Relaxed structures: F-43m NdPdBi(110) on I-42d ZnCN2(110)

3 cells of NdPdBi(110) on 3 of ZnCN2(110), with [001] along [1-1-1]; the film is strained by +3.7% and −1.1% in the plane and −1.2% along its normal. The learned potential PET-MAD placed the film on the substrate, for up to three pairs of terminations. DFT then relaxed up to 6 Å on each side of the interface, with the rest of the substrate held and the rest of the film rigid, and the same atoms of each slab alone.

The interface (30 Bi, 36 C, 72 N, 30 Nd, 30 Pd and 36 Zn atoms), relaxed in r2SCAN+rVV10:
234
Lattice="-2.7246 6.1467 0 -13.6229 -6.1467 0 0 0 53.76" pbc="T T F"
N -12.647 1.429 6.666
N -7.197 1.429 6.666
N -1.748 1.429 6.666
C -14.275 -4.321 6.894
C -11.551 1.826 6.894
C -6.102 1.826 6.894
N -13.116 -3.891 7.102
N -10.391 2.255 7.102
N -4.942 2.255 7.102
N -14.557 -0.874 7.418
N -9.108 -0.874 7.418
N -3.659 -0.874 7.418
Zn -11.581 -4.994 7.542
Zn -13.021 -2.035 7.482
Zn -7.572 -2.035 7.482
Zn -8.857 1.152 7.542
Zn -3.408 1.152 7.542
Zn -4.847 4.112 7.482
C -15.678 -1.209 7.771
C -10.229 -1.209 7.771
C -4.779 -1.209 7.771
N -11.334 -1.469 8.208
N -5.885 -1.469 8.208
N -3.16 4.678 8.208
N -11.38 -4.729 9.597
N -8.655 1.418 9.597
N -3.206 1.418 9.597
C -12.987 1.137 9.991
C -7.538 1.137 9.991
C -2.088 1.137 9.991
Zn -11.578 -1.175 10.191
Zn -6.129 -1.175 10.191
Zn -3.405 4.971 10.191
N -11.866 0.795 10.345
N -6.417 0.795 10.345
N -0.967 0.795 10.345
N -13.195 -2.3 10.44
N -7.746 -2.3 10.44
N -5.021 3.847 10.44
Zn -12.958 -4.306 10.684
Zn -10.234 1.841 10.684
Zn -4.785 1.841 10.684
C -14.302 -1.924 10.801
C -8.853 -1.924 10.801
C -6.128 4.223 10.801
N -15.405 -1.599 11.204
N -9.956 -1.599 11.204
N -4.506 -1.599 11.204
N -12.694 -4.532 12.672
N -9.97 1.614 12.672
N -4.52 1.614 12.672
C -11.579 -4.198 13.057
C -8.855 1.948 13.057
C -3.406 1.948 13.057
Zn -10.217 -1.816 13.189
Zn -4.768 -1.816 13.189
Zn -2.043 4.331 13.189
N -10.465 -3.813 13.391
N -7.74 2.333 13.391
N -2.291 2.333 13.391
N -11.827 -0.74 13.546
N -6.378 -0.74 13.546
N -3.654 5.407 13.546
Zn -11.579 1.258 13.748
Zn -6.13 1.257 13.748
Zn -0.681 1.258 13.748
C -12.942 -1.125 13.88
C -7.493 -1.125 13.88
C -4.768 5.022 13.88
N -14.056 -1.459 14.265
N -8.607 -1.459 14.265
N -5.883 4.688 14.265
N -14.056 -4.688 15.745
N -11.332 1.459 15.745
N -5.883 1.459 15.745
C -12.942 -5.022 16.13
C -10.217 1.125 16.13
C -4.768 1.125 16.13
Zn -14.304 -1.258 16.262
Zn -8.855 -1.258 16.262
Zn -3.406 -1.257 16.262
N -14.552 0.74 16.464
N -9.103 0.74 16.464
N -3.654 0.74 16.464
N -10.465 -2.333 16.619
N -7.74 3.813 16.619
N -2.291 3.813 16.619
Zn -10.217 -4.331 16.821
Zn -7.493 1.816 16.821
Zn -2.043 1.816 16.821
C -11.579 -1.948 16.953
C -6.13 -1.948 16.953
C -3.406 4.198 16.953
N -12.694 -1.615 17.338
N -7.245 -1.614 17.338
N -4.52 4.532 17.338
N -12.684 1.615 18.837
N -7.213 1.595 18.801
N -1.776 1.631 18.832
C -14.273 -4.231 19.224
C -11.566 1.943 19.212
C -6.111 1.959 19.189
Zn -7.513 -1.826 19.311
Zn -4.799 4.364 19.303
Zn -12.892 -1.881 19.35
N -10.45 2.327 19.541
N -5.01 2.372 19.53
N -13.152 -3.884 19.573
N -14.486 -0.763 19.668
N -9.102 -0.751 19.75
N -3.643 -0.677 19.732
C -15.622 -1.117 19.929
Zn -8.841 1.245 19.87
Zn -3.391 1.331 19.944
Zn -11.519 -4.906 20.004
C -4.769 -1.073 20.001
C -10.205 -1.178 20.078
N -5.891 -1.42 20.344
N -3.139 4.734 20.272
N -11.297 -1.568 20.462
N -8.389 1.523 21.811
N -3.059 1.629 21.932
N -11.136 -4.858 22.01
C -7.219 1.279 22.092
Zn -3.256 4.844 22.22
Zn -6.074 -1.073 22.289
C -12.701 0.965 22.259
N -6.069 0.959 22.359
C -2.02 1.153 22.351
Zn -11.465 -1.52 22.539
N -11.556 0.597 22.538
N -13.111 -2.68 22.741
N -0.996 0.635 22.813
C -14.162 -2.058 22.905
N -4.929 4.053 22.896
N -15.159 -1.39 23.135
Zn -9.84 1.5 23.14
C -6.088 4.405 23.117
N -7.342 -2.365 23.164
C -8.587 -2.296 23.19
Zn -12.837 -4.624 23.295
N -9.79 -2.358 23.271
Zn -4.615 2.011 23.317
N -4.5 -1.432 23.432
Nd -10.425 -4.008 25.174
Pd -14.945 -0.335 25.155
Nd -1.459 -0.282 25.227
Nd -5.948 -2.258 25.337
Bi -7.449 0.78 25.442
Bi -2.808 2.766 25.496
Bi -12.033 -0.998 25.599
Pd -10.257 1.362 25.623
Pd -5.67 3.016 25.576
Bi -12.788 -5.32 27.652
Nd -14.214 -2.304 27.682
Bi -3.691 -1.325 27.72
Bi -8.31 -3.261 27.8
Pd -11.241 -2.839 27.759
Pd -6.663 -0.836 27.805
Nd -9.637 -0.291 27.811
Pd -2.08 1.174 27.76
Nd -5.053 1.678 27.839
Nd -10.531 -4.399 30.134
Nd -5.99 -2.35 30.134
Bi -11.901 -1.293 30.134
Pd -14.852 -0.785 30.135
Nd -1.449 -0.302 30.134
Bi -7.36 0.756 30.134
Pd -10.311 1.264 30.135
Bi -2.819 2.805 30.134
Pd -5.77 3.313 30.135
Bi -12.809 -5.391 32.509
Bi -8.268 -3.342 32.509
Pd -11.219 -2.834 32.511
Nd -14.163 -2.35 32.509
Bi -3.727 -1.293 32.509
Pd -6.678 -0.785 32.511
Nd -9.622 -0.302 32.509
Pd -2.137 1.264 32.511
Nd -5.081 1.747 32.509
Nd -10.531 -4.399 34.884
Nd -5.99 -2.35 34.884
Bi -11.901 -1.293 34.885
Pd -14.852 -0.785 34.886
Nd -1.449 -0.302 34.884
Bi -7.36 0.756 34.885
Pd -10.311 1.264 34.886
Bi -2.819 2.805 34.885
Pd -5.77 3.313 34.886
Bi -12.809 -5.391 37.26
Bi -8.268 -3.342 37.26
Pd -11.219 -2.834 37.261
Nd -14.163 -2.35 37.259
Bi -3.727 -1.293 37.26
Pd -6.678 -0.785 37.261
Nd -9.622 -0.302 37.259
Pd -2.137 1.264 37.261
Nd -5.081 1.747 37.259
Nd -10.531 -4.399 39.634
Nd -5.99 -2.35 39.634
Bi -11.901 -1.293 39.635
Pd -14.852 -0.785 39.636
Nd -1.449 -0.302 39.634
Bi -7.36 0.756 39.635
Pd -10.311 1.264 39.636
Bi -2.819 2.805 39.635
Pd -5.77 3.313 39.636
Bi -12.809 -5.391 42.01
Bi -8.268 -3.342 42.01
Pd -11.219 -2.834 42.011
Nd -14.163 -2.35 42.01
Bi -3.727 -1.293 42.01
Pd -6.678 -0.785 42.011
Nd -9.622 -0.302 42.01
Pd -2.137 1.264 42.011
Nd -5.081 1.747 42.01
Bi -11.913 -1.265 44.405
Pd -14.847 -0.792 44.416
Bi -7.372 0.783 44.405
Pd -10.306 1.257 44.416
Bi -2.831 2.832 44.405
Pd -5.765 3.306 44.416
Nd -10.538 -4.384 44.48
Nd -5.997 -2.335 44.48
Nd -1.456 -0.286 44.48
Pd -11.215 -2.85 46.642
Pd -6.674 -0.801 46.642
Pd -2.133 1.248 46.642
Nd -14.161 -2.359 46.786
Nd -9.62 -0.31 46.786
Nd -5.079 1.739 46.786
Bi -12.797 -5.411 46.883
Bi -8.256 -3.362 46.883
Bi -3.715 -1.314 46.883

The strained slab of F-43m NdPdBi(110) alone (30 Bi, 30 Nd and 30 Pd atoms), relaxed in r2SCAN+rVV10:
90
Lattice="-2.7246 6.1467 0 -13.6229 -6.1467 0 0 0 35.84" pbc="T T F"
Bi -11.71 -1.507 7.124
Bi -7.17 0.542 7.124
Bi -2.629 2.591 7.124
Nd -10.346 -4.602 7.323
Nd -5.805 -2.553 7.323
Nd -1.264 -0.504 7.323
Pd -14.671 -0.976 7.412
Pd -10.132 1.072 7.412
Pd -5.591 3.121 7.412
Bi -12.65 -5.545 9.615
Bi -8.109 -3.496 9.615
Pd -11.031 -3.054 9.608
Nd -13.996 -2.522 9.58
Bi -3.568 -1.447 9.615
Pd -6.49 -1.005 9.608
Nd -9.455 -0.473 9.58
Pd -1.949 1.044 9.608
Nd -4.914 1.576 9.58
Nd -10.357 -4.583 11.985
Nd -5.816 -2.534 11.985
Bi -11.727 -1.477 11.986
Pd -14.678 -0.969 11.987
Nd -1.275 -0.485 11.985
Bi -7.186 0.572 11.986
Pd -10.137 1.08 11.987
Bi -2.645 2.621 11.986
Pd -5.596 3.129 11.987
Bi -12.635 -5.574 14.361
Bi -8.095 -3.526 14.361
Pd -11.046 -3.018 14.362
Nd -13.99 -2.534 14.361
Bi -3.554 -1.477 14.361
Pd -6.505 -0.969 14.362
Nd -9.449 -0.485 14.361
Pd -1.964 1.08 14.362
Nd -4.908 1.564 14.361
Nd -10.357 -4.583 16.736
Nd -5.816 -2.534 16.736
Bi -11.727 -1.477 16.736
Pd -14.678 -0.969 16.738
Nd -1.275 -0.485 16.736
Bi -7.186 0.572 16.736
Pd -10.137 1.08 16.738
Bi -2.645 2.621 16.736
Pd -5.596 3.129 16.738
Bi -12.635 -5.574 19.111
Bi -8.095 -3.526 19.111
Pd -11.046 -3.018 19.113
Nd -13.99 -2.534 19.111
Bi -3.554 -1.477 19.111
Pd -6.505 -0.969 19.113
Nd -9.449 -0.485 19.111
Pd -1.964 1.08 19.113
Nd -4.908 1.564 19.111
Nd -10.357 -4.583 21.486
Nd -5.816 -2.534 21.486
Bi -11.727 -1.477 21.487
Pd -14.678 -0.969 21.488
Nd -1.275 -0.485 21.486
Bi -7.186 0.572 21.487
Pd -10.137 1.08 21.488
Bi -2.645 2.621 21.487
Pd -5.596 3.129 21.488
Bi -12.635 -5.574 23.862
Bi -8.095 -3.526 23.862
Pd -11.046 -3.018 23.863
Nd -13.99 -2.534 23.861
Bi -3.554 -1.477 23.862
Pd -6.505 -0.969 23.863
Nd -9.449 -0.485 23.861
Pd -1.964 1.08 23.863
Nd -4.908 1.564 23.861
Nd -10.364 -4.568 26.331
Nd -5.823 -2.519 26.331
Bi -11.739 -1.449 26.257
Pd -14.673 -0.975 26.268
Nd -1.282 -0.47 26.331
Bi -7.198 0.6 26.257
Pd -10.132 1.073 26.268
Bi -2.657 2.649 26.257
Pd -5.591 3.122 26.268
Pd -11.041 -3.033 28.493
Pd -6.5 -0.984 28.493
Pd -1.959 1.065 28.493
Nd -13.987 -2.543 28.638
Nd -9.446 -0.494 28.638
Nd -4.905 1.555 28.638
Bi -12.624 -5.595 28.734
Bi -8.083 -3.546 28.734
Bi -3.542 -1.497 28.734
